Relaxed structures from a DFT study of the Cu adatom on Al/Cu-terminated C2/m CuAl(001)

They can include metastable forms and reference structures, such as a clean host or a free molecule. Learned potentials proposed many of the starting structures, and made any amorphous part.

A slab (Al50Cu41), relaxed in r2SCAN with the first 40 atoms held:
91
Lattice="10.164 -5.9875 0 10.164 5.9875 0 0 0 24" pbc="T T F"
Al 8.131 -4.079 6.5
Al 12.197 -4.079 6.5
Al 6.098 1.909 6.5
Al 10.164 1.909 6.5
Al 14.23 1.909 6.5
Al 4.066 -0.107 6.716
Al 8.131 -0.107 6.716
Al 12.197 -0.107 6.716
Al 16.262 -0.107 6.716
Al 10.164 5.88 6.716
Al 6.098 -2.124 6.932
Al 10.164 -2.124 6.932
Al 14.23 -2.124 6.932
Al 8.131 3.864 6.932
Al 12.197 3.864 6.932
Cu 10.164 -4.214 8.177
Cu 2.033 0.129 8.245
Cu 6.098 0.129 8.245
Cu 10.164 0.129 8.245
Cu 14.23 0.129 8.245
Cu 18.295 0.129 8.245
Cu 4.066 1.774 8.177
Cu 8.131 1.774 8.177
Cu 12.197 1.774 8.177
Cu 16.262 1.774 8.177
Al 8.131 -3.517 9.502
Al 12.197 -3.517 9.502
Cu 6.098 -2.067 9.527
Cu 10.164 -2.067 9.527
Cu 14.23 -2.068 9.527
Al 6.098 2.47 9.502
Al 10.164 2.47 9.502
Al 14.23 2.47 9.502
Cu 8.131 3.92 9.527
Cu 12.197 3.92 9.527
Al 4.066 -0.618 9.553
Al 8.131 -0.618 9.553
Al 12.197 -0.618 9.553
Al 16.262 -0.618 9.553
Al 10.164 5.37 9.553
Cu 4.066 1.687 10.834
Cu 12.191 1.739 10.847
Cu 16.268 1.739 10.847
Cu 10.166 -4.257 10.857
Cu 2.027 0.094 10.887
Cu 6.104 0.094 10.887
Cu 10.145 0.107 10.88
Cu 14.23 0.098 10.898
Cu 18.314 0.107 10.88
Cu 8.129 1.731 10.857
Al 14.229 -2.115 12.032
Al 6.1 -2.018 12.124
Al 10.155 -2.024 12.114
Al 8.141 3.963 12.113
Al 12.195 3.97 12.124
Al 8.143 -3.954 12.37
Al 12.183 -4.004 12.387
Al 6.112 1.984 12.387
Al 10.153 2.034 12.369
Al 14.229 2.004 12.391
Al 4.066 -0.046 12.598
Al 8.131 -0.027 12.609
Al 11.996 -0.008 12.601
Al 16.463 -0.008 12.601
Al 10.164 5.96 12.609
Cu 14.23 -0.233 13.498
Cu 4.066 -2.123 13.915
Cu 8.143 -2.123 13.929
Cu 12.269 -2.125 13.926
Cu 16.19 -2.125 13.926
Cu 4.066 2.228 13.942
Cu 10.152 3.865 13.93
Cu 10.165 -3.679 14.012
Cu 8.13 2.308 14.012
Cu 12.194 2.317 14.024
Cu 16.265 2.317 14.023
Al 6.105 -1.263 14.933
Al 10.201 -1.255 14.902
Al 8.094 4.734 14.901
Al 12.19 4.726 14.931
Cu 10.152 -5.884 15.096
Al 8.095 -4.537 15.086
Al 12.204 -4.48 15.13
Cu 4.066 0.076 15.096
Cu 8.143 0.103 15.096
Cu 12.303 0.071 15.121
Cu 16.156 0.071 15.121
Al 10.2 1.449 15.086
Al 6.091 1.507 15.13
Al 14.23 1.633 15.242
Al 14.229 -1.677 15.452

A slab (Al50Cu41), relaxed in r2SCAN with the first 40 atoms held:
91
Lattice="10.164 -5.9875 0 10.164 5.9875 0 0 0 24" pbc="T T F"
Al 8.131 -4.079 6.5
Al 12.197 -4.079 6.5
Al 6.098 1.909 6.5
Al 10.164 1.909 6.5
Al 14.23 1.909 6.5
Al 4.066 -0.107 6.716
Al 8.131 -0.107 6.716
Al 12.197 -0.107 6.716
Al 16.262 -0.107 6.716
Al 10.164 5.88 6.716
Al 6.098 -2.124 6.932
Al 10.164 -2.124 6.932
Al 14.23 -2.124 6.932
Al 8.131 3.864 6.932
Al 12.197 3.864 6.932
Cu 10.164 -4.214 8.177
Cu 2.033 0.129 8.245
Cu 6.098 0.129 8.245
Cu 10.164 0.129 8.245
Cu 14.23 0.129 8.245
Cu 18.295 0.129 8.245
Cu 4.066 1.774 8.177
Cu 8.131 1.774 8.177
Cu 12.197 1.774 8.177
Cu 16.262 1.774 8.177
Al 8.131 -3.517 9.502
Al 12.197 -3.517 9.502
Cu 6.098 -2.067 9.527
Cu 10.164 -2.067 9.527
Cu 14.23 -2.068 9.527
Al 6.098 2.47 9.502
Al 10.164 2.47 9.502
Al 14.23 2.47 9.502
Cu 8.131 3.92 9.527
Cu 12.197 3.92 9.527
Al 4.066 -0.618 9.553
Al 8.131 -0.618 9.553
Al 12.197 -0.618 9.553
Al 16.262 -0.618 9.553
Al 10.164 5.37 9.553
Cu 12.193 1.738 10.849
Cu 16.266 1.738 10.849
Cu 10.159 -4.258 10.853
Cu 2.032 0.103 10.877
Cu 6.099 0.103 10.877
Cu 10.17 0.102 10.879
Cu 14.23 0.118 10.879
Cu 18.289 0.102 10.879
Cu 4.066 1.749 10.888
Cu 8.136 1.729 10.853
Al 6.111 -2.008 12.106
Al 10.16 -2.012 12.102
Al 14.229 -1.949 12.14
Al 8.136 3.976 12.102
Al 12.184 3.979 12.106
Al 8.128 -3.993 12.37
Al 12.158 -4.002 12.38
Al 6.137 1.985 12.38
Al 10.167 1.995 12.37
Al 14.229 2.016 12.359
Al 4.066 -0.07 12.576
Al 8.154 -0.041 12.584
Al 12.196 -0.026 12.6
Al 16.263 -0.026 12.6
Al 10.142 5.947 12.584
Cu 4.066 2.203 13.711
Cu 4.066 -2.131 13.922
Cu 8.132 -2.135 13.902
Cu 12.235 -2.132 13.925
Cu 16.224 -2.132 13.925
Cu 10.163 3.852 13.902
Cu 10.165 -3.684 13.972
Cu 8.13 2.304 13.972
Cu 12.199 2.301 13.967
Cu 16.26 2.301 13.967
Al 6.104 -1.257 14.901
Al 10.168 -1.26 14.889
Al 8.127 4.728 14.888
Al 12.191 4.73 14.901
Cu 10.158 -5.892 15.063
Al 8.13 -4.494 15.098
Cu 4.066 0.101 15.116
Cu 8.137 0.096 15.063
Cu 12.194 0.102 15.076
Cu 16.265 0.102 15.076
Al 10.165 1.494 15.098
Al 14.229 1.465 15.072
Al 12.166 -4.475 15.178
Al 14.229 -1.312 15.156
Al 6.129 1.512 15.178
Cu 14.229 -3.551 16.108

A slab (Al50Cu41), relaxed in r2SCAN with the first 40 atoms held:
91
Lattice="10.164 -5.9875 0 10.164 5.9875 0 0 0 24" pbc="T T F"
Al 8.131 -4.079 6.5
Al 12.197 -4.079 6.5
Al 6.098 1.909 6.5
Al 10.164 1.909 6.5
Al 14.23 1.909 6.5
Al 4.066 -0.107 6.716
Al 8.131 -0.107 6.716
Al 12.197 -0.107 6.716
Al 16.262 -0.107 6.716
Al 10.164 5.88 6.716
Al 6.098 -2.124 6.932
Al 10.164 -2.124 6.932
Al 14.23 -2.124 6.932
Al 8.131 3.864 6.932
Al 12.197 3.864 6.932
Cu 10.164 -4.214 8.177
Cu 2.033 0.129 8.245
Cu 6.098 0.129 8.245
Cu 10.164 0.129 8.245
Cu 14.23 0.129 8.245
Cu 18.295 0.129 8.245
Cu 4.066 1.774 8.177
Cu 8.131 1.774 8.177
Cu 12.197 1.774 8.177
Cu 16.262 1.774 8.177
Al 8.131 -3.517 9.502
Al 12.197 -3.517 9.502
Cu 6.098 -2.067 9.527
Cu 10.164 -2.067 9.527
Cu 14.23 -2.068 9.527
Al 6.098 2.47 9.502
Al 10.164 2.47 9.502
Al 14.23 2.47 9.502
Cu 8.131 3.92 9.527
Cu 12.197 3.92 9.527
Al 4.066 -0.618 9.553
Al 8.131 -0.618 9.553
Al 12.197 -0.618 9.553
Al 16.262 -0.618 9.553
Al 10.164 5.37 9.553
Cu 8.124 1.73 10.847
Cu 12.197 1.739 10.842
Cu 16.27 1.731 10.847
Cu 10.175 -4.256 10.86
Cu 2.033 0.098 10.886
Cu 6.098 0.105 10.877
Cu 10.163 0.104 10.882
Cu 14.231 0.104 10.882
Cu 18.296 0.105 10.877
Cu 4.055 1.732 10.861
Al 6.121 -2.012 12.103
Al 10.174 -2.007 12.127
Al 14.219 -2.007 12.128
Al 8.108 3.975 12.102
Al 12.197 3.978 12.119
Al 10.155 2.011 12.348
Al 14.238 2.011 12.348
Al 8.145 -3.984 12.365
Al 6.084 2.004 12.365
Al 12.196 -4.087 12.46
Al 4.102 -0.05 12.584
Al 8.129 -0.033 12.588
Al 12.197 0.023 12.6
Al 16.265 -0.033 12.588
Al 10.127 5.937 12.584
Cu 12.197 -2.081 13.721
Cu 4.067 -2.15 13.904
Cu 8.148 -2.136 13.905
Cu 16.245 -2.136 13.905
Cu 10.163 3.838 13.904
Cu 10.197 -3.691 14.02
Cu 4.032 2.296 14.019
Cu 8.123 2.29 13.959
Cu 12.197 2.277 13.985
Cu 16.271 2.29 13.959
Al 6.106 -1.286 14.908
Al 8.123 4.701 14.908
Al 12.197 4.712 14.909
Al 10.148 -1.295 15.013
Al 14.245 -1.298 15.016
Cu 10.156 -5.92 15.058
Al 8.132 -4.512 15.085
Cu 4.074 0.068 15.058
Cu 8.127 0.092 15.073
Cu 16.267 0.091 15.072
Al 6.097 1.476 15.085
Al 10.154 1.475 15.078
Al 14.239 1.474 15.077
Cu 12.197 0.085 15.152
Al 12.197 -4.531 15.328
Cu 12.195 -2.249 16.102

A slab (Al50Cu41), relaxed in r2SCAN with the first 40 atoms held:
91
Lattice="10.164 -5.9875 0 10.164 5.9875 0 0 0 24" pbc="T T F"
Al 8.131 -4.079 6.5
Al 12.197 -4.079 6.5
Al 6.098 1.909 6.5
Al 10.164 1.909 6.5
Al 14.23 1.909 6.5
Al 4.066 -0.107 6.716
Al 8.131 -0.107 6.716
Al 12.197 -0.107 6.716
Al 16.262 -0.107 6.716
Al 10.164 5.88 6.716
Al 6.098 -2.124 6.932
Al 10.164 -2.124 6.932
Al 14.23 -2.124 6.932
Al 8.131 3.864 6.932
Al 12.197 3.864 6.932
Cu 10.164 -4.214 8.177
Cu 2.033 0.129 8.245
Cu 6.098 0.129 8.245
Cu 10.164 0.129 8.245
Cu 14.23 0.129 8.245
Cu 18.295 0.129 8.245
Cu 4.066 1.774 8.177
Cu 8.131 1.774 8.177
Cu 12.197 1.774 8.177
Cu 16.262 1.774 8.177
Al 8.131 -3.517 9.502
Al 12.197 -3.517 9.502
Cu 6.098 -2.067 9.527
Cu 10.164 -2.067 9.527
Cu 14.23 -2.068 9.527
Al 6.098 2.47 9.502
Al 10.164 2.47 9.502
Al 14.23 2.47 9.502
Cu 8.131 3.92 9.527
Cu 12.197 3.92 9.527
Al 4.066 -0.618 9.553
Al 8.131 -0.618 9.553
Al 12.197 -0.618 9.553
Al 16.262 -0.618 9.553
Al 10.164 5.37 9.553
Cu 8.127 1.729 10.844
Cu 16.267 1.729 10.844
Cu 10.161 -4.258 10.868
Cu 2.033 0.104 10.891
Cu 6.097 0.1 10.886
Cu 10.16 0.107 10.866
Cu 14.234 0.107 10.866
Cu 18.297 0.1 10.886
Cu 4.069 1.729 10.869
Cu 12.197 1.744 10.856
Al 6.098 -2.01 12.112
Al 10.158 -1.996 12.096
Al 14.236 -1.996 12.096
Al 8.131 3.977 12.112
Al 12.197 3.995 12.119
Al 8.112 -3.984 12.363
Al 12.197 -3.999 12.372
Al 6.117 2.003 12.364
Al 10.148 1.991 12.355
Al 14.246 1.991 12.355
Al 4.077 -0.024 12.632
Al 8.127 -0.033 12.595
Al 12.197 -0.026 12.567
Al 16.267 -0.033 12.595
Al 10.153 5.963 12.632
Cu 10.154 -3.706 13.918
Cu 4.072 -2.138 13.881
Cu 8.127 -2.139 13.92
Cu 12.197 -2.099 13.857
Cu 16.267 -2.139 13.92
Cu 12.197 2.241 13.896
Cu 4.076 2.282 13.919
Cu 10.158 3.85 13.881
Cu 8.133 2.304 13.997
Cu 16.261 2.303 13.996
Al 6.077 -1.256 14.916
Al 10.161 -1.278 14.909
Al 14.232 -1.277 14.909
Al 8.153 4.732 14.916
Al 12.197 4.497 14.975
Al 8.152 -4.511 15.093
Al 12.197 -4.238 15.142
Cu 8.122 0.093 15.077
Cu 12.197 0.085 15.072
Cu 16.272 0.094 15.077
Al 6.077 1.477 15.093
Al 10.169 1.479 15.084
Al 14.224 1.48 15.085
Cu 10.237 -5.891 15.166
Cu 3.992 0.097 15.167
Cu 2.032 0.066 16.739

A slab (Al50Cu41), relaxed in r2SCAN with the first 40 atoms held:
91
Lattice="10.164 -5.9875 0 10.164 5.9875 0 0 0 24" pbc="T T F"
Al 8.131 -4.079 6.5
Al 12.197 -4.079 6.5
Al 6.098 1.909 6.5
Al 10.164 1.909 6.5
Al 14.23 1.909 6.5
Al 4.066 -0.107 6.716
Al 8.131 -0.107 6.716
Al 12.197 -0.107 6.716
Al 16.262 -0.107 6.716
Al 10.164 5.88 6.716
Al 6.098 -2.124 6.932
Al 10.164 -2.124 6.932
Al 14.23 -2.124 6.932
Al 8.131 3.864 6.932
Al 12.197 3.864 6.932
Cu 10.164 -4.214 8.177
Cu 2.033 0.129 8.245
Cu 6.098 0.129 8.245
Cu 10.164 0.129 8.245
Cu 14.23 0.129 8.245
Cu 18.295 0.129 8.245
Cu 4.066 1.774 8.177
Cu 8.131 1.774 8.177
Cu 12.197 1.774 8.177
Cu 16.262 1.774 8.177
Al 8.131 -3.517 9.502
Al 12.197 -3.517 9.502
Cu 6.098 -2.067 9.527
Cu 10.164 -2.067 9.527
Cu 14.23 -2.068 9.527
Al 6.098 2.47 9.502
Al 10.164 2.47 9.502
Al 14.23 2.47 9.502
Cu 8.131 3.92 9.527
Cu 12.197 3.92 9.527
Al 4.066 -0.618 9.553
Al 8.131 -0.618 9.553
Al 12.197 -0.618 9.553
Al 16.262 -0.618 9.553
Al 10.164 5.37 9.553
Cu 10.168 -4.249 10.848
Cu 2.026 0.109 10.877
Cu 6.102 0.099 10.879
Cu 10.167 0.111 10.877
Cu 14.23 0.111 10.877
Cu 18.293 0.122 10.869
Cu 4.075 1.723 10.854
Cu 8.128 1.729 10.854
Cu 12.191 1.725 10.86
Cu 16.257 1.743 10.856
Al 6.09 -1.997 12.128
Al 10.2 -1.999 12.111
Al 14.257 -2.029 12.096
Al 8.111 3.988 12.098
Al 12.167 3.977 12.104
Al 8.133 -3.962 12.351
Al 12.213 -3.98 12.372
Al 6.09 1.897 12.448
Al 10.16 2.001 12.381
Al 14.216 2.021 12.358
Al 4.016 -0.051 12.577
Al 8.174 -0.052 12.578
Al 12.226 -0.031 12.634
Al 16.256 0.024 12.621
Al 10.156 5.961 12.583
Cu 16.311 -2.105 13.706
Cu 4.06 -2.139 13.912
Cu 8.12 -2.13 13.909
Cu 12.169 -2.149 13.91
Cu 10.133 3.868 13.903
Cu 10.15 -3.697 13.95
Cu 8.105 2.288 13.977
Cu 12.173 2.327 13.995
Cu 16.259 2.296 13.991
Cu 4.109 2.354 14.045
Cu 14.22 -0.947 14.382
Al 6.088 -1.255 14.929
Al 10.156 -1.291 14.929
Al 12.184 4.743 14.896
Cu 4.059 0.105 15.038
Al 8.11 4.705 14.963
Cu 10.149 -5.889 15.067
Al 8.13 -4.488 15.094
Al 12.188 -4.479 15.089
Cu 8.125 0.086 15.069
Cu 12.143 0.114 15.103
Al 10.142 1.497 15.108
Al 14.207 1.472 15.08
Cu 16.275 0.106 15.188
Al 6.117 1.514 15.348
Al 15.646 -2.08 16.124
